Relaxed structures from a DFT study of antisite disorder in HfAl (Cmcm); long-range order parameter 0.00, where 1 is ordered and 0 random

They can include metastable forms, forms that only their symmetry keeps from distorting, and reference structures, such as a clean host or a free molecule. Many lattices were held, and may come from another functional. Learned potentials proposed many of the starting structures, and made any amorphous part.

A periodic cell (96 Al and 96 Hf atoms), relaxed in PBEsol with the lattice free:
192
Lattice="-5.9798 11.0997 9.0453 5.2352 11.0993 -9.6189 -11.6284 0.6808 -9.6446" pbc="T T T"
Hf -4.328 12.359 -15.929
Al -7.934 14.856 -15.691
Hf -6.284 9.622 -15.496
Al -7.303 12.265 -15.435
Al -5.847 13.992 -14.04
Hf -9.753 16.48 -13.687
Al -7.622 7.987 -13.581
Hf -4.605 8.118 -13.35
Hf -3.097 13.358 -13.394
Al -2.443 10.502 -13.309
Hf -8.286 10.75 -13.224
Hf -5.273 11.357 -13.226
Hf -8.578 13.766 -13.072
Hf -9.729 5.531 -12.96
Al 0.426 10.949 -13.022
Hf -5.358 14.625 -11.398
Al -10.878 15.374 -11.29
Hf -6.501 9.543 -11.163
Hf -1.512 12.177 -11.187
Al -10.435 12.709 -11.174
Al -10.328 18.088 -11.217
Al -2.544 14.854 -11.13
Hf -8.114 15.84 -11.063
Hf -8.375 7.166 -10.997
Al -3.614 9.634 -11.037
Al -10.958 3.852 -10.867
Hf -0.686 9.248 -10.947
Al -7.278 12.337 -10.862
Al 1.318 12.307 -10.881
Al -4.359 12.201 -10.578
Hf -5.449 6.881 -10.503
Hf -9.388 10.146 -10.52
Al -11.977 13.83 -9.2
Hf -7.896 18.85 -9.181
Al -11.172 21.848 -9.187
Al -4.798 16.179 -9.059
Hf -9.473 5.205 -9.042
Hf -9.154 13.82 -8.98
Al -10.067 16.496 -8.95
Hf -3.182 7.928 -8.768
Hf -3.639 5.156 -8.656
Al -10.15 7.98 -8.691
Hf -2.34 10.846 -8.662
Hf -0.334 13.433 -8.679
Al -8.354 2.696 -8.613
Hf -5.14 10.313 -8.564
Hf -10.912 19.116 -8.614
Hf -6.643 5.117 -8.474
Hf -7.345 8.274 -8.481
Hf 0.717 10.687 -8.546
Al -10.931 11.309 -8.536
Hf 2.61 13.129 -8.512
Hf -6.145 13.612 -8.539
Hf -3.211 13.915 -8.447
Al -7.453 16.142 -8.407
Hf -11.397 2.494 -8.322
Hf -12.264 5.405 -8.302
Hf 3.643 10.173 -8.262
Al -13.009 16.194 -8.202
Hf -7.902 11.332 -8.123
Al -0.663 8.028 -7.611
Hf -3.083 17.334 -7.129
Al -12.693 12.781 -6.777
Al -10.881 14.977 -6.778
Hf -9.142 20.544 -6.806
Al 1.154 14.894 -6.652
Hf -5.367 6.964 -6.602
Al -9.011 17.649 -6.583
Hf -6.091 17.838 -6.641
Al -10.32 4.317 -6.457
Al -12.22 10.156 -6.519
Hf -8.672 6.649 -6.381
Al -11.405 7.505 -6.4
Hf -9.312 9.571 -6.275
Hf -4.691 12.222 -6.275
Al -1.732 12.397 -6.304
Al -9.89 12.458 -6.275
Al -4.992 15.101 -6.327
Al -11.921 17.717 -6.296
Al -4.827 4.097 -6.231
Hf -3.488 9.365 -6.202
Al -6.332 20.646 -6.17
Al -7.606 3.731 -6.128
Al -6.334 9.607 -6.056
Al -0.648 10.082 -6.073
Hf -7.968 14.652 -6.106
Hf -1.624 15.124 -6.068
Al -6.705 0.827 -5.999
Hf 1.979 8.805 -5.991
Al -2.201 3.466 -5.877
Hf 1.448 12.093 -5.925
Hf -2.671 6.38 -5.813
Hf -14.033 14.965 -5.785
Al 0.206 6.508 -5.428
Al -7.401 11.907 -5.447
Hf -1.935 18.832 -4.66
Al -3.794 16.573 -4.529
Al -7.712 19.051 -4.535
Hf -14.107 11.681 -4.437
Hf -12.005 5.607 -4.312
Al -13.033 8.976 -4.295
Hf -11.611 13.759 -4.294
Al -9.785 16.229 -4.328
Al -11.048 10.961 -4.151
Hf -4.886 19.183 -4.217
Al -5.409 2.429 -4.099
Al -7.397 7.826 -4.09
Al -1.548 8.361 -4.025
Al -2.51 11.001 -4.048
Hf -3.343 13.789 -4.011
Hf -9.197 5.125 -3.872
Hf -6.319 5.207 -3.883
Hf -10.207 8.094 -3.877
Hf -0.373 13.361 -3.863
Al -6.104 13.616 -3.926
Hf -6.649 16.474 -3.931
Al -12.49 16.628 -3.861
Hf -4.501 7.865 -3.803
Al -3.552 4.651 -3.732
Al -0.897 4.667 -3.696
Hf 0.44 10.433 -3.556
Hf -5.32 10.83 -3.631
Al -8.795 13.568 -3.592
Al -2.593 2.036 -3.545
Al -8.305 10.337 -3.524
Hf -0.989 16.355 -3.407
Al 1.344 7.795 -3.168
Al -13.17 7.299 -2.45
Al -8.775 17.794 -2.298
Hf -13.848 14.873 -2.243
Hf -3.417 17.702 -2.051
Al -4.909 15.249 -1.984
Hf -2.506 6.567 -1.859
Al -3.688 20.698 -1.928
Al -11.765 9.483 -1.839
Hf -14.658 9.691 -1.775
Hf -12.655 12.243 -1.842
Hf -15.643 12.466 -1.756
Al -10.89 6.374 -1.685
Al -6.412 9.167 -1.682
Al -1.573 11.75 -1.665
Al -7.039 12.056 -1.657
Hf -10.776 14.864 -1.748
Al -3.493 9.483 -1.629
Al -4.25 12.542 -1.646
Hf -0.899 19.631 -1.629
Hf -5.005 3.864 -1.532
Hf -9.907 11.872 -1.512
Al -7.672 15.093 -1.509
Hf -8.08 6.468 -1.387
Hf -2.188 14.584 -1.396
Hf -2.027 3.673 -1.268
Al -0.676 8.997 -1.348
Al -9.156 9.092 -1.305
Hf -1.055 0.67 -1.199
Al -5.287 6.702 -1.22
Al 0.257 6.079 -1.147
Hf -6.292 17.599 -1.064
Al -1.072 16.965 -0.643
Al -4.305 19.203 0.168
Hf -5.219 10.897 0.415
Al -5.894 13.654 0.388
Al -3.542 5.308 0.643
Al -13.817 11.187 0.577
Al -8.651 13.617 0.605
Hf -4.034 16.286 0.585
Al -9.979 7.676 0.692
Hf -8.119 10.862 0.717
Hf -11.508 13.294 0.747
Al -6.443 5.114 0.754
Hf -7.038 8.119 0.798
Al -4.196 8.207 0.758
Hf -11.168 10.29 0.814
Hf -2.296 10.431 0.929
Hf -3.105 13.312 0.905
Hf -1.441 7.562 0.97
Hf -6.912 16.169 1.213
Al -2.075 18.421 1.306
Al -6.804 12.274 2.797
Al -8.945 9.051 2.869
Hf -5.1 6.511 3.021
Al -4.083 11.892 3.009
Hf -9.764 11.976 3.043
Hf -5.812 9.581 3.097
Hf -5.234 14.782 3.07
Al -3.102 8.698 3.199
Al -3.203 16.949 3.225
Al -2.306 6.017 3.342
Hf -7.92 10.479 5.163
Hf -5.488 12.976 5.342
Al -4.305 7.598 5.596
Al -5.172 10.179 5.89

A periodic cell (96 Al and 96 Hf atoms), relaxed in PBEsol with the lattice free:
192
Lattice="5.8017 0.0997 -14.174 11.6344 0.1961 9.4672 -1.7025 -16.3722 -0.0008" pbc="T T T"
Hf 5.67 -8.437 -13.064
Al 4.643 -14.405 -12.941
Hf 4.25 -11.685 -12.868
Al 6.566 -3.218 -12.912
Hf 3.757 -7.461 -10.915
Hf 5.981 -13.031 -10.717
Hf 5.277 -4.768 -10.727
Al 8.924 -2.029 -10.69
Al 6.044 -1.926 -10.726
Al 4.574 -15.73 -10.596
Hf 7.479 -15.517 -10.64
Hf 5.078 -10.069 -10.592
Al 6.647 -7.358 -10.588
Hf 3.081 -13.142 -10.397
Hf 8.292 -4.941 -10.317
Hf 8.085 -9.647 -9.83
Hf 10.824 -0.679 -8.702
Al 6.736 -3.283 -8.606
Hf 2.637 -8.848 -8.516
Al 3.792 -6.151 -8.463
Hf 4.665 -14.26 -8.274
Al 6.953 -11.598 -8.282
Al 6.381 -5.847 -8.284
Al 4.003 -3.522 -8.288
Al 9.456 -3.131 -8.282
Hf 4.889 -0.744 -8.27
Al 7.851 -0.511 -8.275
Al 10.492 -14.253 -8.194
Al 4.059 -11.375 -8.216
Hf 10.06 -11.387 -8.194
Al 10.395 -5.66 -8.151
Al 1.793 -14.507 -8.077
Hf 5.643 -8.773 -8.1
Hf 11.213 -8.492 -8.091
Hf 12.43 -3.173 -8.094
Al 8.394 -7.5 -7.968
Hf 7.596 -14.422 -7.889
Al 6.846 -2.134 -6.336
Hf 8.19 -4.695 -6.241
Al 9.336 -15.545 -6.068
Al 3.108 -12.906 -6.055
Hf 7.877 -9.845 -6.123
Hf 12.178 -6.374 -6.071
Hf 2.608 -4.787 -6.068
Al 5.405 -4.681 -6.062
Hf 5.975 -12.917 -5.981
Al 1.929 -9.91 -5.954
Hf 4.007 -7.539 -5.989
Hf 14.266 -4.501 -5.964
Hf 15.221 -1.738 -6.01
Al 12.41 -1.387 -6.006
Al 1.731 -16.125 -5.906
Al 12.123 -15.414 -5.941
Al 11.797 -12.741 -5.904
Al 13.139 -8.918 -5.896
Al 10.816 -4.009 -5.867
Hf 9.494 -1.497 -5.948
Hf 4.787 -15.728 -5.785
Al 10.745 -10.171 -5.77
Al 15.158 -7.169 -5.818
Al 6.78 -7.117 -5.805
Al 4.326 -2.223 -5.784
Hf 8.918 -12.672 -5.722
Hf 4.745 -10.402 -5.411
Hf 9.602 -7.444 -5.413
Al 13.293 -11.033 -4.431
Hf 7.518 -14.606 -4.033
Al 10.473 -14.475 -3.946
Hf 12.514 -3.191 -3.875
Al 16.197 -5.677 -3.794
Al 2.235 -14.514 -3.678
Hf 1.387 -11.677 -3.731
Hf 6.662 -3.27 -3.708
Al 7.96 -0.771 -3.675
Al 4.331 -12.636 -3.643
Hf 7.063 -11.567 -3.557
Al 14.625 -8.917 -3.563
Al 13.619 -6.354 -3.621
Hf 1.971 -6.07 -3.55
Hf 5.028 -5.981 -3.637
Al 9.559 -3.244 -3.603
Al 5.059 -0.788 -3.621
Hf 13.785 -0.473 -3.554
Hf 13.341 -13.817 -3.536
Al 9.041 -9.518 -3.479
Hf 3.042 -8.834 -3.509
Hf 6.346 -8.69 -3.481
Al 11.624 -8.699 -3.461
Al 7.988 -5.966 -3.547
Al 15.389 -3.141 -3.47
Al 10.82 -0.639 -3.517
Hf 10.764 -11.781 -3.409
Hf 10.911 -5.708 -3.384
Hf 3.591 -3.395 -3.353
Al 16.51 -0.469 -3.365
Hf 2.226 -0.519 -3.319
Al 4.904 -15.16 -2.723
Hf 4.74 -10.509 -1.721
Hf 13.404 -10.423 -1.516
Hf 10.491 -15.52 -1.36
Al 2.961 -12.829 -1.351
Hf 9.378 -7.392 -1.42
Al 6.539 -6.869 -1.367
Al 8.774 -1.986 -1.443
Hf 7.409 -15.683 -1.298
Hf 8.865 -12.895 -1.321
Hf 13.886 -4.723 -1.31
Hf 11.55 -2.218 -1.313
Al 2.648 -15.805 -1.162
Al 13.421 -15.517 -1.221
Al 6.014 -13.128 -1.208
Hf 0.551 -7.056 -1.243
Al 2.15 -4.539 -1.17
Al 5.264 -4.461 -1.204
Hf 6.115 -1.669 -1.169
Hf 10.551 -10.105 -1.058
Al 7.633 -10.003 -1.142
Al 12.392 -7.513 -1.135
Hf 3.652 -7.017 -1.074
Hf 14.656 -1.87 -1.054
Al 0.631 -1.707 -1.115
Al 0.226 -15.092 -1.014
Al 11.814 -12.844 -0.976
Al 0.24 -12.449 -1.002
Hf 1.778 -9.989 -1.037
Hf 8.315 -4.573 -1.011
Al 3.266 -1.899 -0.965
Al 11.152 -4.962 -0.744
Al 4.921 -15.425 0.151
Hf 5.665 -8.703 0.739
Al 3.714 -11.132 0.898
Al 10.862 -0.469 0.915
Al 6.633 -11.388 1.046
Al 6.403 -3.473 1.047
Al 9.973 -3.267 1.012
Hf 1.998 -13.983 1.073
Al 8.574 -8.669 1.062
Al 7.167 -6.202 1.081
Hf 3.552 -3.637 1.118
Hf 12.793 -3.166 1.112
Al 13.567 -0.234 1.103
Hf 7.615 -14.154 1.158
Al 10.576 -14.058 1.177
Al 9.824 -6.07 1.199
Al 12.729 -6.045 1.22
Al 1.599 -5.929 1.179
Hf 8.127 -1.089 1.203
Hf 1.93 -0.6 1.242
Hf 9.506 -11.448 1.265
Al 4.846 -13.288 1.519
Hf 12.678 -11.553 1.489
Hf 11.342 -8.717 1.479
Al 4.467 -6.193 1.526
Hf 2.791 -8.576 1.553
Hf 4.937 -0.944 1.569
Al 1.22 -11.119 1.69
Hf 8.262 -4.354 3.028
Hf 4.79 -15.43 3.29
Hf 5.011 -10.14 3.364
Al 6.746 -7.619 3.387
Hf 10.099 -1.817 3.43
Al 10.476 -15.664 3.462
Hf 8.081 -10.225 3.508
Hf 11.218 -4.675 3.485
Hf 3.087 -12.613 3.584
Al 10.965 -10.527 3.622
Hf 9.657 -7.425 3.599
Al 12.715 -7.197 3.561
Hf 5.265 -4.305 3.563
Al 6.888 -1.904 3.565
Hf 13.178 -1.839 3.623
Al 7.706 -15.427 3.667
Al 12.159 -13.45 3.689
Hf 9.395 -13.07 3.741
Hf 6.351 -12.787 3.79
Al 4.074 -7.447 3.84
Hf 7.635 -5.878 5.504
Al 9.412 -3.419 5.665
Hf 8.081 -0.49 5.744
Hf 11.622 -8.719 5.809
Hf 10.996 -0.327 5.798
Al 9.987 -11.355 5.898
Hf 8.611 -8.595 5.911
Hf 12.25 -3.188 6.012
Al 10.521 -5.948 6.052
Al 10.686 -14.077 6.2
Hf 7.703 -13.966 6.203
Hf 7.214 -11.061 6.345
Hf 10.177 -9.938 8.238
Al 9.15 -12.659 8.263
Hf 9.098 -15.478 8.428
Al 11.149 -4.092 8.434

A periodic cell (96 Al and 96 Hf atoms), relaxed in PBEsol with the lattice free:
192
Lattice="8.3657 10.5438 0.0823 -4.4401 5.5994 14.1177 9.2177 -11.24 9.5522" pbc="T T T"
Hf 1.071 -0.615 1.164
Al 2.486 2.016 1.167
Hf 7.198 6.907 1.164
Al 5.29 4.605 1.416
Al 3.017 -1.817 3.083
Al 1.098 3.094 3.223
Hf 5.511 0.203 3.341
Hf 3.663 6.121 3.389
Hf 5.675 8.518 3.363
Hf 6.845 3.153 3.537
Al 9.206 5.411 3.489
Hf 3.943 2.925 3.559
Hf 8.611 8.318 3.646
Hf 7.665 11.167 3.574
Al 2.123 0.607 3.701
Al 6.615 5.969 3.898
Al 8.16 0.647 4.289
Al 2.338 4.521 5.476
Hf 10.445 7.229 5.578
Hf 3.771 -0.666 5.732
Al 6.477 9.805 5.737
Al 6.623 -1.068 5.828
Hf 0.522 2.009 5.835
Al 4.612 7.463 5.803
Hf 6.105 1.749 5.911
Hf 9.717 -1.151 6.045
Al 0.811 -0.821 6.049
Hf 11.792 1.526 6.023
Hf 8.078 4.413 6.04
Hf 5.132 4.582 5.962
Hf 11.041 4.431 6.053
Hf 7.905 -3.589 6.159
Al 7.449 7.269 6.154
Hf 4.916 -4.018 6.288
Al 3.336 2.163 6.316
Al 9.008 1.753 6.508
Al 9.407 6.025 7.937
Al 7.649 0.055 8.077
Al 1.955 8.829 8.1
Hf 2.914 -2.324 8.175
Hf 1.91 0.57 8.245
Hf -1.755 3.603 8.157
Hf 1.438 3.566 8.196
Hf 3.423 6.225 8.153
Hf 5.436 8.743 8.166
Hf 7.241 11.141 8.186
Al 4.489 12.012 8.235
Hf 11.621 -2.524 8.349
Al 5.82 -2.128 8.284
Hf 4.911 0.676 8.321
Hf 13.042 3.046 8.306
Hf 10.44 0.269 8.471
Hf 6.566 5.867 8.485
Hf 0.375 6.339 8.51
Al 7.428 -7.762 8.554
Hf 9.604 -5.078 8.584
Hf 6.671 -4.855 8.616
Al 8.73 -2.343 8.641
Al 13.385 0.175 8.553
Hf 7.079 2.816 8.59
Hf 9.975 3.368 8.596
Al 4.346 3.514 8.557
Al 8.295 8.372 8.579
Al 11.98 5.519 8.895
Hf 13.44 -4.246 9.941
Al 0.202 1.906 10.285
Hf 3.543 10.173 10.271
Hf 15.767 -1.297 10.55
Hf 3.743 -0.765 10.524
Al 2.893 2.093 10.523
Al -0.624 4.524 10.506
Al 4.791 7.375 10.452
Hf 6.978 -1.083 10.646
Al 11.747 1.398 10.593
Al 8.207 4.551 10.592
Al 2.385 4.785 10.624
Hf 10.08 6.778 10.613
Hf 2.046 7.555 10.582
Al 8.914 -9.266 10.664
Al 8.515 -6.586 10.731
Al 11.489 -6.448 10.668
Hf 0.833 -0.791 10.728
Hf 5.78 12.637 10.748
Al 5.499 -6.341 10.832
Al 8.171 -3.77 10.93
Hf 12.761 -1.397 10.924
Al 9.877 -1.078 10.861
Hf 14.496 1.473 10.885
Hf 8.791 1.656 10.887
Al 6.367 9.8 10.891
Al 10.9 -3.672 10.978
Hf 4.991 -3.473 11
Hf 5.371 4.687 10.987
Hf 5.633 1.564 11.124
Hf 10.928 3.926 11.206
Al 7.301 7.067 11.174
Al 1.772 11.803 12.52
Hf 0.542 6.01 12.557
Al 2.818 -2.323 12.819
Al 1.1 3.139 12.783
Al -2.38 6.208 12.849
Al 3.38 6.215 12.839
Hf 5.096 -0.763 12.939
Hf 2.363 9.094 12.945
Hf 9.7 -5.347 13.046
Al 6.533 -5.188 12.985
Hf 2.356 0.579 13.01
Al -1.509 3.682 13.042
Al 11.97 5.577 13.022
Hf 4.579 11.161 13.037
Hf 4.013 14.136 12.958
Al 6.949 -2.639 13.085
Hf 7.078 3.107 13.126
Hf 3.894 3.36 13.078
Hf 5.207 8.331 13.08
Hf 7.605 -7.736 13.163
Hf 8.073 0.157 13.241
Hf 11.202 0.252 13.177
Hf 9.105 5.602 13.196
Hf -0.501 8.813 13.208
Hf 7.58 11.409 13.188
Hf 9.676 -2.411 13.298
Al 14.046 0.021 13.275
Hf 12.991 2.798 13.339
Hf 8.341 8.569 13.299
Al 12.302 -2.436 13.508
Hf 6.109 5.715 13.807
Hf 9.846 2.705 13.925
Al 5.298 1.286 14.66
Al 2.045 4.738 14.88
Hf 4.949 -3.578 14.954
Al -0.586 5.374 15.078
Hf 1.288 7.477 15.138
Hf 7.995 -3.948 15.332
Al -0.035 2.628 15.271
Al 10.438 7.299 15.309
Al 3.623 9.644 15.328
Al 6.112 -6.311 15.397
Al 10.899 -4.074 15.416
Al 11.437 4.543 15.418
Al 5.648 12.531 15.401
Hf 3.577 -0.829 15.52
Al 0.804 -0.337 15.452
Al 15.041 1.308 15.478
Al 7.804 7.067 15.502
Hf 6.384 9.549 15.519
Al 8.993 -6.498 15.649
Al 9.708 -0.632 15.588
Al 8.154 4.375 15.641
Hf 6.711 -1.146 15.692
Al 7.781 1.667 15.702
Hf 2.649 2.075 15.661
Al 5.333 3.703 15.658
Hf 4.129 6.725 15.652
Hf 12.813 -0.987 15.776
Al 11.738 1.661 15.776
Hf 6.405 5.782 17.53
Al 11.927 6.084 17.487
Hf 5.084 0.965 17.601
Hf 10.012 3.204 17.589
Al 12.971 3.544 17.65
Hf 7.629 11.447 17.584
Al 8.312 -2.405 17.745
Al 2.273 -2.134 17.737
Al 4.971 -2.093 17.667
Al 7.84 8.521 17.701
Hf 6.457 -4.581 17.761
Al 3.775 3.708 17.786
Al 8.05 0.265 17.884
Al 10.868 0.312 17.927
Al 9.244 6.115 17.882
Al 2.224 0.574 18.025
Al 1.069 3.029 18.033
Al 7.096 3.042 18.036
Al 5.249 8.39 18.097
Hf 6.593 -1.257 19.758
Al 11.448 4.704 19.83
Al 9.214 9.457 19.766
Hf 12.077 1.986 19.868
Al 5.843 -6.403 19.968
Al 4.881 -3.611 20.043
Hf 9.666 -1.322 20.044
Hf 9.113 1.62 20.044
Al 6.25 1.586 20.148
Hf 8.488 4.501 20.055
Al 7.954 -3.773 20.229
Hf 3.612 -0.908 20.158
Al 10.258 7.048 20.459
Al 7.764 0.063 21.923
Hf 10.305 3.303 22.14
Hf 5.769 -2.375 22.526
Al 12.415 5.683 22.462
